Relaxed structures: Pnma BaCu2Se2(001) on F-43m ZnTe(110)

2 cells of BaCu2Se2(001) on 3 of ZnTe(110), with [010] along [1-10]; the film is strained by +3.1% and −4.0% in the plane and +0.8% along its normal. The learned potential PET-MAD placed the film on the substrate, for up to three pairs of terminations. DFT then relaxed up to 6 Å on each side of the interface, with the rest of the substrate held and the rest of the film rigid, and the same atoms of each slab alone.

The interface (20 Ba, 40 Cu, 40 Se, 27 Te and 27 Zn atoms), relaxed in r2SCAN+rVV10:
154
Lattice="4.303 0 0 0 18.256 0 0 0 60.48" pbc="T T F"
Te 2.148 4.4 7.364
Te 2.148 10.485 7.364
Te 2.148 16.57 7.364
Zn 4.298 5.62 8.092
Zn 4.298 11.705 8.092
Zn 4.298 17.79 8.092
Zn 2.15 3.059 9.625
Zn 2.15 9.144 9.625
Zn 2.15 15.23 9.625
Te 4.3 1.528 9.73
Te 4.3 7.614 9.73
Te 4.3 13.699 9.73
Te 2.152 4.547 11.833
Te 2.152 10.633 11.833
Te 2.152 16.718 11.833
Zn 0.001 6.075 11.877
Zn 0.001 12.16 11.877
Zn 0.001 18.245 11.877
Te 0 1.521 13.999
Zn 2.151 3.043 13.999
Te 0 7.607 13.999
Zn 2.151 9.128 13.999
Te 0 13.692 13.999
Zn 2.151 15.213 13.999
Zn 0 0 16.151
Te 2.151 4.564 16.151
Zn 0 6.085 16.151
Te 2.151 10.649 16.151
Zn 0 12.171 16.151
Te 2.151 16.735 16.151
Te 0 1.521 18.302
Zn 2.151 3.043 18.302
Te 0 7.607 18.302
Zn 2.151 9.128 18.302
Te 0 13.692 18.302
Zn 2.151 15.213 18.302
Zn 4.29 18.095 20.303
Te 2.155 4.651 20.366
Zn 0.007 6.179 20.527
Te 2.157 10.672 20.482
Zn 0.004 12.214 20.504
Te 2.14 16.625 20.506
Te 4.26 1.473 22.321
Zn 2.11 2.937 22.308
Te 0.048 7.64 22.73
Zn 2.22 9.214 22.689
Te 4.297 13.719 22.719
Zn 2.14 15.236 22.814
Zn 4.25 18.044 24.205
Te 2.058 4.211 24.498
Zn 4.206 5.675 24.514
Zn 0.097 12.2 24.879
Te 2.179 10.567 24.975
Te 2.097 16.866 25.021
Se 4.273 14.174 26.727
Cu 2.643 3.66 26.932
Cu 2.983 12.245 26.926
Se 4.065 5.754 27.019
Cu 2.097 14.46 27.808
Cu 1.905 5.809 27.986
Se 2.044 1.85 28.261
Ba 4.208 17.627 28.288
Ba 4.047 8.705 28.408
Se 1.866 11.023 28.547
Ba 4.202 3.858 29.961
Se 2.053 15.638 29.984
Ba 4.174 13.006 30.053
Se 1.998 6.635 30.19
Cu 2.084 1.312 30.629
Cu 2.075 10.416 30.816
Se 4.231 0.37 31.395
Cu 4.163 7.054 31.438
Cu 4.178 16.176 31.41
Se 4.208 9.512 31.522
Se 2.046 3.248 32.399
Cu 2.046 5.689 32.406
Se 2.046 12.376 32.399
Cu 2.046 14.817 32.406
Cu 4.199 2.394 33.182
Cu 4.199 11.522 33.182
Se 4.2 6.243 33.75
Ba 2.047 8.845 33.826
Se 4.2 15.372 33.75
Ba 2.047 17.973 33.826
Se 4.198 1.679 35.532
Ba 2.045 4.277 35.458
Se 4.198 10.807 35.532
Ba 2.045 13.405 35.458
Cu 4.196 6.954 36.101
Cu 4.196 16.082 36.101
Cu 2.044 1.126 36.879
Se 2.045 7.813 36.886
Cu 2.044 10.254 36.879
Se 2.045 16.941 36.886
Cu 4.197 2.562 37.823
Se 4.199 5.002 37.814
Cu 4.197 11.69 37.823
Se 4.199 14.13 37.814
Cu 2.046 5.857 38.596
Cu 2.046 14.985 38.596
Se 2.044 2.006 39.167
Ba 4.197 8.533 39.243
Se 2.044 11.133 39.167
Ba 4.197 17.661 39.243
Ba 4.199 3.974 40.875
Ba 4.199 13.102 40.875
Se 2.047 6.57 40.952
Se 2.047 15.698 40.952
Cu 2.049 1.297 41.522
Cu 2.049 10.425 41.522
Se 4.199 0.436 42.301
Cu 4.199 7.126 42.295
Se 4.199 9.564 42.301
Cu 4.199 16.254 42.295
Se 2.046 3.248 43.232
Cu 2.046 5.689 43.238
Se 2.046 12.376 43.232
Cu 2.046 14.817 43.238
Cu 4.199 2.394 44.014
Cu 4.199 11.522 44.014
Se 4.2 6.243 44.583
Se 4.2 15.372 44.583
Ba 2.047 8.845 44.659
Ba 2.047 17.973 44.659
Ba 2.045 4.277 46.291
Ba 2.045 13.405 46.291
Se 4.198 1.679 46.365
Se 4.198 10.807 46.365
Cu 4.196 6.954 46.934
Cu 4.196 16.082 46.934
Cu 2.044 1.126 47.712
Se 2.045 7.813 47.719
Cu 2.044 10.254 47.712
Se 2.045 16.941 47.719
Cu 4.199 2.576 48.652
Se 4.199 5.021 48.683
Cu 4.199 11.704 48.652
Se 4.199 14.149 48.683
Cu 2.047 5.865 49.558
Cu 2.047 14.993 49.558
Se 2.047 2.023 49.965
Ba 4.197 8.566 49.953
Se 2.047 11.151 49.965
Ba 4.197 17.694 49.953
Ba 4.196 3.852 51.727
Ba 4.196 12.98 51.727
Se 2.046 6.406 51.941
Se 2.046 15.534 51.941
Cu 2.05 0.969 52.202
Cu 2.05 10.097 52.202
Cu 4.2 7.404 52.681
Cu 4.2 16.532 52.681
Se 4.202 0.648 53.148
Se 4.202 9.776 53.148

The strained slab of Pnma BaCu2Se2(001) alone (20 Ba, 40 Cu and 40 Se atoms), relaxed in r2SCAN+rVV10:
100
Lattice="4.303 0 0 0 18.256 0 0 0 40.32" pbc="T T F"
Se 4.007 5.532 6.993
Se 4.019 14.654 6.997
Cu 2.943 3.547 7.436
Cu 2.955 12.668 7.436
Cu 1.844 5.684 8.035
Cu 1.857 14.806 8.041
Se 1.905 1.794 8.445
Se 1.903 10.924 8.445
Ba 4.1 8.503 8.597
Ba 4.101 17.63 8.596
Ba 4.213 3.918 10.218
Ba 4.214 13.047 10.219
Se 1.99 6.58 10.323
Se 1.99 15.71 10.325
Cu 2.059 1.318 10.816
Cu 2.058 10.446 10.816
Se 4.198 0.421 11.632
Cu 4.18 7.089 11.639
Se 4.197 9.549 11.632
Cu 4.173 16.216 11.638
Se 2.043 3.239 12.576
Cu 2.043 5.68 12.583
Se 2.043 12.367 12.576
Cu 2.043 14.808 12.583
Cu 4.196 2.385 13.359
Cu 4.196 11.514 13.359
Se 4.197 6.235 13.928
Se 4.197 15.363 13.928
Ba 2.044 8.836 14.004
Ba 2.044 17.964 14.004
Ba 2.042 4.268 15.635
Ba 2.042 13.396 15.635
Se 4.195 1.671 15.71
Se 4.195 10.799 15.71
Cu 4.193 6.946 16.279
Cu 4.193 16.074 16.279
Cu 2.041 1.117 17.057
Se 2.042 7.805 17.064
Cu 2.041 10.245 17.057
Se 2.042 16.933 17.064
Cu 4.194 2.553 18.001
Se 4.196 4.994 17.992
Cu 4.194 11.681 18.001
Se 4.196 14.122 17.992
Cu 2.043 5.849 18.773
Cu 2.043 14.977 18.773
Se 2.041 1.997 19.344
Se 2.041 11.125 19.344
Ba 4.194 8.525 19.42
Ba 4.194 17.653 19.42
Ba 4.196 3.965 21.052
Se 2.044 6.561 21.13
Ba 4.196 13.093 21.052
Se 2.044 15.689 21.13
Cu 2.046 1.288 21.7
Cu 2.046 10.416 21.7
Se 4.196 0.428 22.479
Cu 4.196 7.118 22.473
Se 4.196 9.556 22.479
Cu 4.196 16.245 22.473
Se 2.043 3.239 23.409
Cu 2.043 5.68 23.416
Se 2.043 12.367 23.409
Cu 2.043 14.808 23.416
Cu 4.196 2.385 24.192
Cu 4.196 11.514 24.192
Se 4.197 6.235 24.761
Ba 2.044 8.836 24.837
Se 4.197 15.363 24.761
Ba 2.044 17.964 24.837
Se 4.195 1.671 26.543
Ba 2.042 4.268 26.468
Se 4.195 10.799 26.543
Ba 2.042 13.396 26.468
Cu 4.193 6.946 27.111
Cu 4.193 16.074 27.111
Cu 2.041 1.117 27.89
Se 2.042 7.805 27.897
Cu 2.041 10.245 27.89
Se 2.042 16.933 27.897
Cu 4.196 2.567 28.829
Cu 4.196 11.695 28.829
Se 4.196 5.012 28.86
Se 4.196 14.14 28.86
Cu 2.045 5.857 29.736
Cu 2.045 14.985 29.736
Se 2.044 2.014 30.143
Ba 4.194 8.557 30.131
Se 2.044 11.142 30.143
Ba 4.194 17.685 30.131
Ba 4.193 3.843 31.904
Ba 4.193 12.971 31.904
Se 2.043 6.398 32.118
Se 2.043 15.526 32.118
Cu 2.047 0.96 32.38
Cu 2.047 10.088 32.38
Cu 4.197 7.395 32.859
Cu 4.197 16.523 32.859
Se 4.199 0.64 33.325
Se 4.199 9.768 33.325

The interface (20 Ba, 40 Cu, 40 Se, 27 Te and 27 Zn atoms), relaxed in r2SCAN+rVV10:
154
Lattice="4.303 0 0 0 18.256 0 0 0 60.48" pbc="T T F"
Te 2.148 4.4 7.564
Te 2.148 10.485 7.564
Te 2.148 16.57 7.564
Zn 4.298 5.62 8.292
Zn 4.298 11.705 8.292
Zn 4.298 17.79 8.292
Zn 2.15 3.059 9.825
Zn 2.15 9.144 9.825
Zn 2.15 15.23 9.825
Te 4.3 1.528 9.929
Te 4.3 7.614 9.929
Te 4.3 13.699 9.929
Te 2.152 4.547 12.033
Te 2.152 10.633 12.033
Te 2.152 16.718 12.033
Zn 0.001 6.075 12.076
Zn 0.001 12.16 12.076
Zn 0.001 18.245 12.076
Te 0 1.521 14.199
Zn 2.151 3.043 14.199
Te 0 7.607 14.199
Zn 2.151 9.128 14.199
Te 0 13.692 14.199
Zn 2.151 15.213 14.199
Zn 0 0 16.35
Te 2.151 4.564 16.35
Zn 0 6.085 16.35
Te 2.151 10.649 16.35
Zn 0 12.171 16.35
Te 2.151 16.735 16.35
Te 0 1.521 18.502
Zn 2.151 3.043 18.502
Te 0 7.607 18.502
Zn 2.151 9.128 18.502
Te 0 13.692 18.502
Zn 2.151 15.213 18.502
Zn 0 18.176 20.531
Te 2.152 4.713 20.597
Zn 0.001 12.058 20.633
Te 2.149 16.728 20.564
Zn 0.003 6.245 20.786
Te 2.155 10.515 20.812
Te 4.3 1.589 22.515
Zn 2.147 3.057 22.572
Te 4.268 13.696 22.702
Zn 2.117 15.174 22.661
Te 0.033 7.559 23.15
Zn 2.179 9.162 23.23
Zn 4.262 18.002 24.245
Te 2.109 16.755 24.727
Te 2.311 3.969 24.981
Zn 0.1 5.608 25.002
Zn 4.295 12.566 25.039
Te 2.085 10.937 25.325
Cu 2.034 6.227 26.613
Cu 2.02 15.294 26.773
Se 4.146 14.142 26.949
Cu 3.449 3.113 27.326
Cu 3.699 11.772 27.341
Se 4.154 5.399 27.535
Cu 1.557 10.446 27.846
Se 1.962 8.133 28.156
Se 1.879 17.205 28.333
Cu 1.936 1.376 28.434
Cu 4.121 7.48 29.058
Cu 4.03 16.718 29.187
Se 4.078 2.066 29.441
Se 4.149 11.143 29.564
Ba 1.924 13.749 29.591
Ba 1.935 4.731 29.758
Ba 1.957 9.218 31.206
Ba 1.929 0.021 31.374
Se 4.09 6.612 31.396
Se 4.076 15.679 31.398
Cu 4.091 2.743 31.931
Cu 4.091 11.871 31.931
Se 1.938 3.603 32.71
Cu 1.938 6.042 32.704
Se 1.938 12.731 32.71
Cu 1.938 15.17 32.704
Se 4.088 0.792 33.641
Cu 4.088 7.479 33.647
Se 4.088 9.92 33.641
Cu 4.088 16.607 33.647
Cu 1.938 1.646 34.423
Cu 1.938 10.774 34.423
Se 1.939 6.924 34.992
Se 1.939 16.052 34.992
Ba 4.089 4.323 35.068
Ba 4.089 13.451 35.068
Ba 4.087 8.891 36.7
Ba 4.087 18.019 36.7
Se 1.937 2.361 36.774
Se 1.937 11.489 36.774
Cu 1.935 6.214 37.343
Cu 1.935 15.342 37.343
Cu 4.087 2.914 38.121
Se 4.088 5.355 38.128
Cu 4.087 12.042 38.121
Se 4.088 14.483 38.128
Cu 1.936 1.478 39.065
Se 1.938 8.166 39.056
Cu 1.936 10.606 39.065
Se 1.938 17.294 39.056
Cu 4.088 7.311 39.837
Cu 4.088 16.439 39.837
Se 4.086 2.034 40.408
Se 4.086 11.162 40.408
Ba 1.936 4.635 40.484
Ba 1.936 13.763 40.484
Ba 1.938 0.066 42.116
Ba 1.938 9.194 42.116
Se 4.089 6.598 42.194
Se 4.089 15.726 42.194
Cu 4.091 2.743 42.764
Cu 4.091 11.871 42.764
Se 1.938 3.603 43.543
Cu 1.938 6.042 43.537
Se 1.938 12.731 43.543
Cu 1.938 15.17 43.537
Se 4.088 0.792 44.473
Cu 4.088 7.479 44.48
Se 4.088 9.92 44.473
Cu 4.088 16.607 44.48
Cu 1.938 1.646 45.256
Cu 1.938 10.774 45.256
Se 1.939 6.924 45.825
Se 1.939 16.052 45.825
Ba 4.089 4.323 45.901
Ba 4.089 13.451 45.901
Ba 4.087 8.891 47.532
Ba 4.087 18.019 47.532
Se 1.937 2.361 47.607
Se 1.937 11.489 47.607
Cu 1.936 6.137 48.131
Cu 1.936 15.265 48.131
Cu 4.088 2.84 48.985
Se 4.087 5.312 48.967
Cu 4.088 11.968 48.985
Se 4.087 14.44 48.967
Se 1.939 8.191 49.793
Se 1.939 17.319 49.793
Cu 1.934 1.53 49.921
Cu 1.934 10.658 49.921
Cu 4.09 7.238 50.614
Cu 4.09 16.366 50.614
Se 4.086 2.084 51.336
Se 4.086 11.212 51.336
Ba 1.933 4.713 51.368
Ba 1.933 13.841 51.368
Ba 1.938 8.961 52.727
Ba 1.938 18.089 52.727
Se 4.087 6.651 52.942
Se 4.087 15.779 52.942

The strained slab of Pnma BaCu2Se2(001) alone (20 Ba, 40 Cu and 40 Se atoms), relaxed in r2SCAN+rVV10:
100
Lattice="4.303 0 0 0 18.256 0 0 0 40.32" pbc="T T F"
Se 3.999 14.192 6.845
Se 4.115 5.095 6.983
Cu 1.962 6.198 7.249
Cu 1.853 15.267 7.164
Cu 4.109 3.159 8.122
Cu 4.034 12.323 8.088
Cu 4.042 16.333 8.102
Cu 4.109 7.262 8.22
Se 1.957 8.275 8.51
Se 1.898 17.333 8.5
Cu 1.923 1.461 8.875
Cu 1.981 10.662 8.876
Se 4.074 1.94 10.011
Se 4.133 11.131 9.998
Ba 1.93 13.991 10.046
Ba 1.949 4.821 10.063
Ba 1.954 9.093 11.709
Ba 1.939 18.206 11.716
Se 4.102 6.597 11.789
Se 4.09 15.72 11.798
Cu 4.102 2.738 12.32
Cu 4.102 11.866 12.32
Se 1.949 3.599 13.099
Cu 1.948 6.037 13.093
Se 1.949 12.727 13.099
Cu 1.948 15.165 13.093
Se 4.098 0.787 14.029
Cu 4.099 7.475 14.036
Se 4.098 9.916 14.029
Cu 4.099 16.603 14.036
Cu 1.948 1.641 14.812
Cu 1.948 10.769 14.812
Se 1.95 6.92 15.381
Se 1.95 16.048 15.381
Ba 4.1 4.318 15.457
Ba 4.1 13.446 15.457
Ba 4.098 8.886 17.088
Ba 4.098 18.014 17.088
Se 1.947 2.356 17.163
Se 1.947 11.484 17.163
Cu 1.946 6.209 17.732
Cu 1.946 15.337 17.732
Cu 4.097 2.909 18.51
Se 4.098 5.35 18.517
Cu 4.097 12.037 18.51
Se 4.098 14.478 18.517
Se 1.948 8.161 19.445
Se 1.948 17.289 19.445
Cu 1.946 1.473 19.454
Cu 1.946 10.601 19.454
Cu 4.099 7.306 20.226
Cu 4.099 16.434 20.226
Se 4.097 2.03 20.797
Se 4.097 11.158 20.797
Ba 1.947 4.63 20.873
Ba 1.947 13.758 20.873
Ba 1.949 0.061 22.505
Ba 1.949 9.189 22.505
Se 4.099 6.594 22.583
Se 4.099 15.722 22.583
Cu 4.102 2.738 23.152
Cu 4.102 11.866 23.152
Se 1.949 3.599 23.931
Cu 1.948 6.037 23.925
Se 1.949 12.727 23.931
Cu 1.948 15.165 23.925
Se 4.098 0.787 24.862
Cu 4.099 7.475 24.869
Se 4.098 9.916 24.862
Cu 4.099 16.603 24.869
Cu 1.948 1.641 25.645
Cu 1.948 10.769 25.645
Se 1.95 6.92 26.213
Se 1.95 16.048 26.213
Ba 4.1 4.318 26.289
Ba 4.1 13.446 26.289
Ba 4.098 8.886 27.921
Ba 4.098 18.014 27.921
Se 1.947 2.356 27.995
Se 1.947 11.484 27.995
Cu 1.947 6.133 28.519
Cu 1.947 15.261 28.519
Cu 4.098 2.835 29.373
Se 4.097 5.308 29.355
Cu 4.098 11.963 29.373
Se 4.097 14.436 29.355
Se 1.95 8.186 30.182
Se 1.95 17.314 30.182
Cu 1.945 1.525 30.309
Cu 1.945 10.653 30.309
Cu 4.101 7.233 31.003
Cu 4.101 16.361 31.003
Se 4.096 2.079 31.725
Se 4.096 11.207 31.725
Ba 1.944 4.708 31.756
Ba 1.944 13.836 31.756
Ba 1.948 8.957 33.116
Ba 1.948 18.085 33.116
Se 4.097 6.646 33.331
Se 4.097 15.774 33.331

The interface (20 Ba, 40 Cu, 40 Se, 27 Te and 27 Zn atoms), relaxed in r2SCAN+rVV10:
154
Lattice="4.303 0 0 0 18.256 0 0 0 60.48" pbc="T T F"
Te 2.148 4.4 6.973
Te 2.148 10.485 6.973
Te 2.148 16.57 6.973
Zn 4.298 5.62 7.701
Zn 4.298 11.705 7.701
Zn 4.298 17.79 7.701
Zn 2.15 3.059 9.234
Zn 2.15 9.144 9.234
Zn 2.15 15.23 9.234
Te 4.3 1.528 9.339
Te 4.3 7.614 9.339
Te 4.3 13.699 9.339
Te 2.152 4.547 11.442
Te 2.152 10.633 11.442
Te 2.152 16.718 11.442
Zn 0.001 6.075 11.486
Zn 0.001 12.16 11.486
Zn 0.001 18.245 11.486
Te 0 1.521 13.608
Zn 2.151 3.043 13.608
Te 0 7.607 13.608
Zn 2.151 9.128 13.608
Te 0 13.692 13.608
Zn 2.151 15.213 13.608
Zn 0 0 15.76
Te 2.151 4.564 15.76
Zn 0 6.085 15.76
Te 2.151 10.649 15.76
Zn 0 12.171 15.76
Te 2.151 16.735 15.76
Te 0 1.521 17.911
Zn 2.151 3.043 17.911
Te 0 7.607 17.911
Zn 2.151 9.128 17.911
Te 0 13.692 17.911
Zn 2.151 15.213 17.911
Zn 0.002 5.966 19.97
Te 2.154 10.711 19.98
Zn 0.003 12.218 20.039
Te 2.153 4.453 20.13
Te 2.153 16.784 20.082
Zn 0.001 0.068 20.171
Te 0.002 7.671 21.999
Zn 2.154 9.157 22.06
Te 0.005 13.807 22.108
Zn 2.152 2.887 22.331
Zn 2.157 15.342 22.299
Te 0.001 1.371 22.519
Zn 0.006 11.716 23.554
Zn 4.3 5.87 23.77
Te 2.158 10.501 24.277
Te 2.148 4.651 24.401
Te 2.159 16.363 24.67
Zn 0.008 17.858 24.78
Se 0.024 0.527 27.097
Se 0.019 9.55 27.296
Ba 2.176 2.887 27.375
Ba 2.17 11.91 27.435
Ba 2.175 16.698 28.672
Se 0.022 4.973 28.835
Ba 2.173 7.625 28.782
Se 0.014 14.116 28.823
Cu 0.023 1.028 29.551
Cu 0.022 10.162 29.592
Se 2.175 1.948 30.308
Cu 2.183 4.434 30.26
Cu 2.213 13.589 30.283
Se 2.175 11.119 30.405
Cu 0.03 5.737 31.141
Cu 0.059 14.874 31.124
Se 0.025 17.34 31.139
Se 0.024 8.201 31.223
Cu 2.175 9.046 32.006
Cu 2.176 18.155 31.993
Ba 0.024 2.663 32.636
Se 2.175 5.267 32.55
Se 2.176 14.452 32.56
Ba 0.026 11.811 32.654
Se 2.175 0.685 34.331
Ba 0.023 7.216 34.256
Se 2.175 9.813 34.331
Ba 0.023 16.344 34.256
Cu 2.173 4.538 34.899
Cu 2.173 13.666 34.899
Cu 0.022 1.239 35.678
Se 0.023 3.679 35.685
Cu 0.022 10.367 35.678
Se 0.023 12.807 35.685
Se 2.176 6.49 36.613
Cu 2.174 8.931 36.622
Se 2.176 15.618 36.613
Cu 2.174 18.059 36.622
Cu 0.024 5.636 37.394
Cu 0.024 14.764 37.394
Se 0.022 0.359 37.965
Ba 2.175 2.959 38.041
Se 0.022 9.487 37.965
Ba 2.175 12.087 38.041
Ba 2.177 7.519 39.673
Ba 2.177 16.647 39.673
Se 0.024 4.923 39.751
Se 0.024 14.051 39.751
Cu 0.026 1.068 40.32
Cu 0.026 10.196 40.32
Se 2.176 1.928 41.099
Cu 2.176 4.367 41.093
Se 2.176 11.056 41.099
Cu 2.176 13.495 41.093
Cu 0.024 5.804 42.037
Se 0.023 8.245 42.03
Cu 0.024 14.932 42.037
Se 0.023 17.373 42.03
Cu 2.176 9.098 42.813
Cu 2.176 18.227 42.813
Se 2.178 5.249 43.381
Se 2.178 14.377 43.381
Ba 0.025 2.648 43.457
Ba 0.025 11.776 43.457
Ba 0.023 7.216 45.089
Ba 0.023 16.344 45.089
Se 2.175 0.685 45.163
Se 2.175 9.813 45.163
Cu 2.173 4.538 45.732
Cu 2.173 13.666 45.732
Cu 0.022 1.239 46.51
Se 0.023 3.679 46.517
Cu 0.022 10.367 46.51
Se 0.023 12.807 46.517
Se 2.176 6.49 47.445
Se 2.176 15.618 47.445
Cu 2.174 8.931 47.454
Cu 2.174 18.059 47.454
Cu 0.024 5.636 48.227
Cu 0.024 14.764 48.227
Se 0.019 0.344 48.792
Ba 2.174 2.887 48.768
Se 0.019 9.473 48.792
Ba 2.174 12.015 48.768
Ba 2.166 7.634 50.501
Ba 2.166 16.762 50.501
Se 0.036 4.811 50.552
Se 0.036 13.939 50.552
Cu 0.014 1.404 51.033
Cu 0.014 10.532 51.033
Cu 2.197 4.228 51.599
Cu 2.197 13.356 51.599
Se 2.167 1.833 51.979
Se 2.167 10.961 51.979
Cu 0.006 6.042 52.437
Cu 0.006 15.17 52.437
Cu 2.177 8.924 53.315
Cu 2.177 18.052 53.315
Se 0.024 7.963 53.557
Se 0.024 17.091 53.557

The strained slab of Pnma BaCu2Se2(001) alone (20 Ba, 40 Cu and 40 Se atoms), relaxed in r2SCAN+rVV10:
100
Lattice="4.303 0 0 0 18.256 0 0 0 40.32" pbc="T T F"
Se 0.023 0.434 6.973
Se 0.022 9.562 6.973
Ba 2.175 2.738 7.189
Ba 2.173 11.866 7.189
Se 0.023 4.975 8.573
Ba 2.174 7.627 8.552
Se 0.02 14.103 8.572
Ba 2.175 16.755 8.552
Cu 0.024 1.024 9.304
Cu 0.023 10.152 9.304
Cu 2.171 4.449 10.021
Cu 2.186 13.578 10.021
Se 2.175 1.973 10.136
Se 2.175 11.101 10.135
Cu 0.021 5.74 10.896
Cu 0.034 14.868 10.895
Se 0.023 8.214 10.97
Se 0.024 17.342 10.97
Cu 2.175 9.031 11.785
Cu 2.175 18.158 11.785
Se 2.175 5.289 12.316
Se 2.175 14.417 12.316
Ba 0.023 2.67 12.412
Ba 0.024 11.798 12.412
Ba 0.022 7.212 14.026
Ba 0.022 16.34 14.026
Se 2.175 0.682 14.101
Se 2.175 9.81 14.101
Cu 2.173 4.535 14.669
Cu 2.173 13.663 14.669
Cu 0.021 1.235 15.448
Cu 0.021 10.363 15.448
Se 0.022 3.676 15.455
Se 0.022 12.804 15.455
Se 2.176 6.487 16.383
Cu 2.174 8.927 16.392
Se 2.176 15.615 16.383
Cu 2.174 18.055 16.392
Cu 0.023 5.632 17.164
Cu 0.023 14.76 17.164
Se 0.021 0.356 17.735
Se 0.021 9.484 17.735
Ba 2.174 2.956 17.811
Ba 2.174 12.084 17.811
Ba 2.176 7.515 19.443
Ba 2.176 16.643 19.443
Se 0.024 4.92 19.521
Se 0.024 14.048 19.521
Cu 0.026 1.064 20.09
Cu 0.026 10.192 20.09
Se 2.176 1.925 20.869
Cu 2.175 4.363 20.863
Se 2.176 11.053 20.869
Cu 2.175 13.491 20.863
Cu 0.023 5.801 21.807
Se 0.023 8.242 21.8
Cu 0.023 14.929 21.807
Se 0.023 17.369 21.8
Cu 2.175 9.095 22.583
Cu 2.175 18.223 22.583
Ba 0.024 2.644 23.227
Se 2.177 5.246 23.151
Ba 0.024 11.772 23.227
Se 2.177 14.374 23.151
Se 2.175 0.682 24.933
Ba 0.022 7.212 24.859
Se 2.175 9.81 24.933
Ba 0.022 16.34 24.859
Cu 2.173 4.535 25.502
Cu 2.173 13.663 25.502
Cu 0.021 1.235 26.28
Se 0.022 3.676 26.287
Cu 0.021 10.363 26.28
Se 0.022 12.804 26.287
Se 2.176 6.487 27.215
Cu 2.174 8.927 27.224
Se 2.176 15.615 27.215
Cu 2.174 18.055 27.224
Cu 0.023 5.632 27.997
Cu 0.023 14.76 27.997
Ba 2.173 2.884 28.538
Ba 2.173 12.012 28.538
Se 0.019 0.341 28.562
Se 0.019 9.469 28.562
Se 0.035 4.807 30.322
Ba 2.165 7.63 30.271
Se 0.035 13.935 30.322
Ba 2.165 16.758 30.271
Cu 0.014 1.4 30.803
Cu 0.014 10.528 30.803
Cu 2.197 4.225 31.369
Cu 2.197 13.353 31.369
Se 2.166 1.829 31.749
Se 2.166 10.957 31.749
Cu 0.005 6.038 32.207
Cu 0.005 15.166 32.207
Cu 2.176 8.921 33.085
Cu 2.176 18.049 33.085
Se 0.023 7.96 33.327
Se 0.023 17.088 33.327
